Relaxed structures from a DFT study of these cases:
- an O vacancy with added 2 H near the interface of amorphous Al2O3 on amorphous In3GaZn2O8
- an O vacancy near the interface of amorphous Al2O3 on amorphous In3GaZn2O8

They can include metastable forms and reference structures, such as a clean host or a free molecule. Learned potentials proposed many of the starting structures, and made any amorphous part.

A periodic cell (Al52Ga10H2In30O157Zn20, charge +2), relaxed in HSE06:
271
Lattice="11 0 0 0 11 0 0 0 26.1985" pbc="T T T"
O 0.322 10.07 0.212
O 7.534 9.476 0.262
In 8.248 3.52 0.391
O 5.529 7.182 0.606
In 2.58 3.747 0.661
Zn 6.907 0.237 0.783
Zn 3.598 0.338 0.764
O 9.268 5.159 1.001
Ga 5.744 5.303 1.031
O 6 3.206 1.145
In 3.464 7.466 1.083
O 1.316 7.726 1.145
In 9.384 9.099 1.078
O 3.877 5.215 1.419
In 0.114 6.02 1.398
Zn 0.054 2.409 1.612
O 9.181 2.25 1.709
O 3.279 9.673 1.744
O 3.325 2.022 1.94
Zn 1.34 9.715 1.947
O 1.066 3.951 2.274
O 5.869 0.144 2.437
O 9.482 7.492 2.404
O 0.871 0.779 2.57
O 8.889 10.488 2.603
O 6.565 5.656 2.73
Zn 8.508 5.714 2.693
In 5.375 2.142 2.777
O 3.934 7.262 3.135
Zn 4.128 5.172 3.404
Ga 10.353 0.08 3.521
Ga 2.36 1.495 3.468
Zn 8.892 2.704 3.534
O 0.588 6.486 3.604
In 4.286 9.419 3.562
O 0.288 9.436 3.67
O 7.18 1.95 3.972
O 9.474 4.486 4.01
Ga 10.254 7.737 4.1
O 6.176 8.923 4.142
In 7.284 10.687 4.121
O 4.737 3.509 4.221
O 3.49 0.277 4.318
In 0.669 4.418 4.305
Zn 2.33 7.083 4.26
In 6.482 6.903 4.501
O 10.062 1.484 4.625
O 2.67 5.249 4.812
O 1.794 2.537 4.886
O 8.591 7.136 4.995
O 2.977 8.635 5.251
Zn 1.244 9.479 5.403
In 6.344 2.875 5.621
O 6.926 4.966 5.635
O 8.85 10.173 5.593
O 10.898 8.086 5.92
Zn 4.348 0.434 6.038
O 6.353 0.42 5.991
In 9.003 5.016 6.024
In 3.189 3.797 6.105
O 5.269 6.948 6.193
O 0.122 4.829 6.303
In 9.155 1.051 6.47
Zn 1.229 1.53 6.521
O 4.567 2.304 6.614
O 8.13 2.933 6.797
In 8.919 8.398 6.779
O 1.379 10.606 6.926
Zn 0.422 6.556 7.081
In 3.9 8.116 7.096
Zn 5.926 5.477 7.229
O 10.669 1.818 7.559
O 9.395 6.44 7.644
O 4.355 10.163 7.638
O 2.165 2.815 7.729
O 4.213 4.692 7.921
O 1.85 7.729 7.977
O 7.279 8.749 7.988
In 6.491 10.707 7.968
Ga 1.037 9.444 8.267
O 8.345 0.574 8.403
In 4.06 2.634 8.664
In 7.746 2.765 8.863
O 6.812 4.906 8.925
O 10.285 9.234 8.857
O 5.915 1.649 9.001
In 0.4 2.976 9.044
O 4.555 7.547 9.101
Zn 8.669 5.583 9.206
O 9.463 3.826 9.671
In 3.995 10.297 9.726
In 4.757 5.458 9.841
In 6.524 8.031 9.784
O 2.011 9.657 9.909
Zn 2.327 7.524 9.971
In 9.329 0.097 10.125
O 3.246 1.212 10.077
O 5.955 10.008 10.168
Ga 10.109 8.096 10.344
O 10.901 1.344 10.437
O 1.765 3.79 10.365
O 8.458 7.207 10.378
O 0.485 6.957 10.634
O 4.625 3.462 10.651
Zn 1.526 0.425 10.821
O 7.965 1.701 10.872
Zn 5.967 1.793 10.99
O 3.168 6.222 11.156
Ga 2.99 2.793 11.404
O 5.951 6.494 11.456
O 9.839 9.561 11.519
In 9.285 2.973 11.792
In 1.31 5.343 11.762
Zn 7.898 6.39 12.121
H 5.769 7.985 12.257
O 2.058 1.498 12.396
O 10.899 3.971 12.462
O 8.072 4.554 12.568
O 5.225 1.374 12.705
O 3.067 4.113 12.813
In 4.54 5.615 12.873
O 5.768 8.668 12.955
Zn 5.035 10.486 13.105
Ga 9.907 9.019 13.305
O 9.938 1.538 13.387
O 8.537 7.746 13.398
In 2.465 9.577 13.458
Ga 0.74 1.43 13.644
H 4.462 7.928 13.641
O 0.614 8.384 13.688
O 5.685 4.172 13.976
O 0.952 5.657 13.995
O 3.8 7.274 13.965
Ga 5.824 2.288 14.161
Al 7.596 4.326 14.249
Al 10.926 4.258 14.179
O 7.601 2.553 14.537
Zn 2.837 3.538 14.51
In 7.093 8.621 14.631
O 1.214 10.947 14.561
O 6.263 10.536 14.686
O 0.976 2.923 14.796
O 9.357 9.976 14.819
Al 0.714 7.113 14.912
O 9.418 4.583 14.992
In 9.017 1.138 15.237
O 7.265 5.758 15.358
O 2.978 9.289 15.574
O 10.152 7.291 15.782
O 5.162 1.707 15.85
Al 3.634 7.612 15.935
Al 8.936 6.011 15.986
O 5.614 7.727 15.975
O 4.021 5.803 16.1
O 1.889 6.902 16.16
Al 1.79 10.482 16.211
Al 6.047 0.168 16.292
Al 9.743 8.995 16.293
O 2.966 3.529 16.379
Al 5.743 5.887 16.422
O 8.06 8.526 16.634
O 10.311 2.124 16.673
Al 1.118 2.623 16.694
Al 2.378 5.267 16.75
O 7.727 0.495 16.788
O 2.013 1.119 16.837
O 0.26 9.713 16.926
Al 4.548 2.927 17.018
O 0.603 4.36 17.044
O 5.762 4.194 17.211
O 5.438 9.913 17.379
Al 9.731 3.616 17.463
O 8.867 5.193 17.538
Al 6.512 8.328 17.502
O 8.024 2.929 17.897
O 3.803 7.806 17.89
O 6.609 6.44 17.98
Al 7.248 4.509 18.148
O 2.566 10.26 18.166
Al 7.87 1.267 18.38
Al 4.071 9.446 18.385
O 4.179 2.04 18.454
O 2.484 5.354 18.493
Al 2.502 1.11 18.7
O 1.376 2.592 18.707
Al 0.803 9.645 18.666
Al 2.679 7.012 18.997
Al 1.046 4.424 19.116
O 6.429 0.644 19.182
O 10.196 3.533 19.225
O 1.29 8.037 19.181
O 6.767 8.598 19.247
O 10.124 9.138 19.278
O 9.31 0.908 19.352
O 0.789 0.248 19.535
O 10.979 5.805 19.464
Al 10.857 1.873 19.555
Al 7.17 6.87 19.714
O 7.477 4.8 19.894
Al 10.623 7.491 19.937
Al 5.036 1.585 19.992
Al 9.387 5.104 20.005
O 8.878 6.875 20.061
O 4.49 9.41 20.157
Al 6.332 10.041 20.32
Al 9.44 10.386 20.271
O 3.314 0.908 20.386
O 3.401 6.822 20.578
O 1.804 4.335 20.896
O 5.893 6.441 20.886
O 5.876 2.887 20.969
O 7.933 10.262 21.073
O 0.442 1.937 21.258
Al 6.096 4.687 21.346
Al 4.79 7.809 21.327
O 5.525 0.423 21.399
Al 0.931 0.223 21.476
O 2.042 9.855 21.545
Al 3.752 10.522 21.497
O 0.111 7.47 21.644
O 9.807 4.674 21.657
Al 2.904 5.527 21.657
O 10.381 10.452 21.734
O 6.131 8.847 21.961
Al 1.342 3.132 22.105
O 4.322 4.61 22.222
Al 6.477 1.731 22.31
Al 1.663 8.19 22.402
Al 0.072 5.794 22.548
O 3.583 8.318 22.596
O 8.136 2.329 22.695
Al 7.519 9.617 22.663
O 7.146 4.888 22.842
O 1.846 6.335 22.808
O 2.731 2.449 23.016
Al 8.786 4.134 23.001
O 0.606 4.08 23.343
O 3.941 10.95 23.297
O 0.988 0.456 23.424
Al 10.406 10.02 23.427
Al 4.111 3.429 23.529
O 8.937 8.926 23.465
O 6.995 0.117 23.564
O 5.552 2.415 23.693
O 9.769 5.91 23.78
Al 2.615 0.893 23.888
O 0.705 8.842 23.864
O 4.966 6.473 24.072
Al 6.507 5.792 24.243
Al 4.098 7.935 24.22
Al 8.517 1.527 24.255
Al 5.376 10.83 24.337
Al 9.198 7.407 24.419
O 9.801 0.337 24.559
O 9.319 3.372 24.607
O 7.506 7.145 24.843
O 5.342 9.128 24.815
Al 0.053 3.843 24.976
O 3.985 3.395 25.312
O 2.771 8.061 25.349
Al 0.498 0.603 25.357
O 2.315 0.618 25.558
O 7.433 1.803 25.645
Al 5.664 2.595 25.592
O 6.569 4.638 25.584
Al 0.974 8.426 25.623
O 5.164 0.775 25.829
O 10.22 7.789 25.794
Al 6.5 8.235 25.821
O 0.424 2.32 25.857
O 1.019 4.928 25.981

A periodic cell (Al52Ga10H2In30O157Zn20, charge +1, net moment 1 μB), relaxed in HSE06:
271
Lattice="11 0 0 0 11 0 0 0 26.1985" pbc="T T T"
O 7.538 9.482 0.248
O 0.326 10.072 0.202
In 8.231 3.533 0.401
O 5.516 7.186 0.584
In 2.579 3.746 0.664
Zn 6.929 0.25 0.785
Zn 3.605 0.34 0.77
O 9.266 5.17 0.985
Ga 5.737 5.309 1.026
O 5.996 3.207 1.135
In 3.455 7.472 1.083
O 1.308 7.727 1.134
In 9.385 9.101 1.078
O 3.871 5.221 1.408
In 0.118 6.012 1.41
Zn 0.047 2.401 1.619
O 9.173 2.258 1.7
O 3.277 9.673 1.738
O 3.316 2.028 1.929
Zn 1.337 9.723 1.95
O 1.057 3.953 2.267
O 5.87 0.157 2.415
O 9.483 7.493 2.393
O 0.866 0.776 2.57
O 8.886 10.502 2.582
O 6.564 5.665 2.71
Zn 8.506 5.722 2.689
In 5.369 2.147 2.775
O 3.924 7.262 3.128
Zn 4.129 5.185 3.403
Ga 10.34 0.073 3.536
Ga 2.356 1.5 3.467
Zn 8.887 2.714 3.531
O 0.585 6.484 3.591
In 4.274 9.416 3.57
O 0.281 9.434 3.66
O 7.175 1.962 3.959
O 9.47 4.497 4
Ga 10.25 7.734 4.096
O 6.177 8.925 4.112
In 7.276 10.696 4.115
O 4.737 3.521 4.205
O 3.506 0.293 4.3
In 0.665 4.415 4.308
Zn 2.323 7.086 4.269
In 6.482 6.908 4.503
O 10.064 1.502 4.61
O 2.663 5.252 4.801
O 1.796 2.543 4.882
O 8.589 7.144 4.982
O 2.969 8.647 5.239
Zn 1.231 9.479 5.407
In 6.342 2.886 5.616
O 6.918 4.981 5.625
O 8.873 10.187 5.555
O 10.898 8.08 5.906
Zn 4.346 0.448 6.035
O 6.356 0.431 5.976
In 8.998 5.014 6.027
In 3.185 3.82 6.116
O 5.247 6.954 6.181
O 0.121 4.833 6.299
In 9.159 1.064 6.461
Zn 1.241 1.533 6.525
O 4.563 2.32 6.603
O 8.137 2.952 6.779
In 8.922 8.412 6.772
O 1.367 10.609 6.925
Zn 0.416 6.558 7.094
In 3.89 8.129 7.101
Zn 5.924 5.495 7.228
O 10.674 1.832 7.546
O 9.391 6.448 7.634
O 4.348 10.18 7.624
O 2.164 2.827 7.728
O 4.212 4.705 7.923
O 1.839 7.735 7.977
O 7.269 8.764 7.96
In 6.487 10.727 7.965
Ga 1.028 9.45 8.275
O 8.345 0.596 8.389
In 4.061 2.644 8.663
In 7.742 2.78 8.854
O 6.815 4.909 8.917
O 10.272 9.235 8.856
O 5.911 1.659 8.989
In 0.393 2.99 9.037
O 4.536 7.574 9.12
Zn 8.667 5.599 9.205
O 9.466 3.841 9.671
In 3.99 10.301 9.717
In 4.775 5.468 9.848
In 6.531 8.056 9.776
O 1.994 9.674 9.916
Zn 2.349 7.527 9.97
In 9.302 0.09 10.13
O 3.234 1.223 10.073
O 5.96 10.035 10.172
Ga 10.121 8.097 10.349
O 10.867 1.365 10.442
O 1.764 3.787 10.369
O 8.47 7.208 10.389
O 0.506 6.964 10.644
O 4.63 3.462 10.657
Zn 1.5 0.442 10.797
O 7.957 1.706 10.875
Zn 5.965 1.789 10.985
O 3.176 6.218 11.172
Ga 2.992 2.785 11.399
O 5.959 6.472 11.487
O 9.867 9.559 11.536
In 9.302 2.97 11.772
In 1.315 5.34 11.759
Zn 7.903 6.377 12.119
H 5.785 7.962 12.265
O 2.049 1.488 12.39
O 10.907 3.97 12.473
O 8.097 4.545 12.597
O 5.227 1.362 12.709
O 3.07 4.096 12.82
In 4.545 5.599 12.873
O 5.771 8.65 12.96
Zn 5.027 10.469 13.091
Ga 9.92 9.003 13.309
O 9.94 1.542 13.399
O 8.552 7.727 13.418
In 2.479 9.576 13.467
Ga 0.741 1.421 13.643
H 4.458 7.909 13.65
O 0.626 8.377 13.716
O 5.689 4.157 14
O 0.958 5.64 14.024
O 3.803 7.257 13.988
Ga 5.825 2.273 14.163
Al 10.926 4.244 14.188
Al 7.597 4.307 14.264
Zn 2.837 3.524 14.512
O 7.599 2.537 14.562
In 7.097 8.613 14.625
O 1.214 10.944 14.572
O 6.266 10.526 14.685
O 0.978 2.909 14.808
O 9.365 9.966 14.825
Al 0.723 7.101 14.929
O 9.432 4.555 15.038
In 9.024 1.125 15.238
O 7.274 5.738 15.378
O 2.981 9.281 15.6
O 10.161 7.279 15.803
O 5.163 1.693 15.861
Al 3.639 7.602 15.938
Al 8.942 6.003 16.002
O 5.621 7.715 15.981
O 4.026 5.793 16.117
O 1.895 6.894 16.182
Al 1.789 10.475 16.214
Al 6.052 0.156 16.29
Al 9.747 8.985 16.294
O 2.968 3.518 16.386
Al 5.747 5.876 16.426
O 8.065 8.516 16.64
O 10.318 2.107 16.69
Al 1.122 2.611 16.697
O 7.732 0.482 16.792
O 2.018 1.108 16.849
Al 2.386 5.257 16.755
O 0.261 9.707 16.936
Al 4.551 2.915 17.021
O 0.607 4.349 17.058
O 5.761 4.184 17.225
O 5.442 9.905 17.382
Al 9.736 3.613 17.451
Al 6.516 8.321 17.501
O 8.873 5.193 17.562
O 8.028 2.925 17.891
O 3.811 7.797 17.898
O 6.611 6.43 17.987
Al 7.251 4.502 18.152
O 2.568 10.253 18.186
Al 7.872 1.264 18.377
Al 4.074 9.439 18.383
O 4.179 2.033 18.462
O 2.489 5.345 18.501
Al 2.505 1.104 18.707
O 1.381 2.585 18.717
Al 0.806 9.64 18.673
Al 2.679 7.006 18.997
Al 1.043 4.417 19.11
O 6.431 0.642 19.183
O 10.197 3.528 19.221
O 1.29 8.03 19.184
O 6.769 8.593 19.247
O 10.126 9.134 19.286
O 9.307 0.906 19.355
O 0.783 0.245 19.54
O 10.982 5.802 19.463
Al 10.855 1.87 19.552
Al 7.17 6.865 19.714
O 7.477 4.789 19.899
Al 10.623 7.486 19.936
Al 5.037 1.578 19.997
Al 9.389 5.098 19.993
O 8.878 6.868 20.06
O 4.492 9.405 20.157
Al 6.332 10.037 20.317
Al 9.441 10.386 20.273
O 3.31 0.905 20.395
O 3.4 6.819 20.581
O 1.798 4.335 20.899
O 5.892 6.434 20.882
O 5.88 2.877 20.973
O 7.933 10.26 21.071
O 0.437 1.938 21.259
Al 6.098 4.679 21.342
Al 4.792 7.803 21.329
O 5.524 0.414 21.396
Al 0.931 0.224 21.477
O 2.036 9.851 21.539
Al 3.749 10.512 21.498
O 9.81 4.673 21.649
O 0.108 7.468 21.643
Al 2.902 5.524 21.656
O 10.379 10.456 21.737
O 6.135 8.838 21.957
Al 1.335 3.133 22.106
O 4.32 4.603 22.214
Al 6.483 1.718 22.317
Al 1.661 8.191 22.4
Al 0.07 5.794 22.543
O 3.582 8.329 22.591
O 8.14 2.334 22.695
Al 7.515 9.62 22.662
O 7.145 4.891 22.838
O 1.845 6.336 22.806
O 2.727 2.453 23.014
Al 8.788 4.149 22.999
O 0.6 4.082 23.345
O 3.938 10.952 23.294
O 0.992 0.457 23.42
Al 10.403 10.024 23.43
Al 4.111 3.428 23.524
O 8.934 8.931 23.462
O 6.981 0.118 23.551
O 5.551 2.415 23.688
O 9.756 5.913 23.767
Al 2.616 0.898 23.889
O 0.704 8.845 23.858
O 4.961 6.478 24.04
Al 6.5 5.798 24.235
Al 4.096 7.939 24.215
Al 8.543 1.563 24.263
Al 5.373 10.833 24.336
Al 9.191 7.411 24.413
O 9.804 0.347 24.556
O 9.32 3.377 24.604
O 7.498 7.152 24.832
O 5.34 9.131 24.808
Al 0.054 3.844 24.983
O 3.982 3.398 25.304
O 2.767 8.062 25.34
Al 0.503 0.605 25.36
O 2.32 0.625 25.558
O 7.435 1.81 25.636
Al 5.66 2.594 25.587
O 6.562 4.647 25.575
Al 0.97 8.427 25.62
O 5.162 0.78 25.821
O 10.215 7.799 25.78
Al 6.498 8.244 25.818
O 0.421 2.32 25.856
O 1.02 4.932 25.977
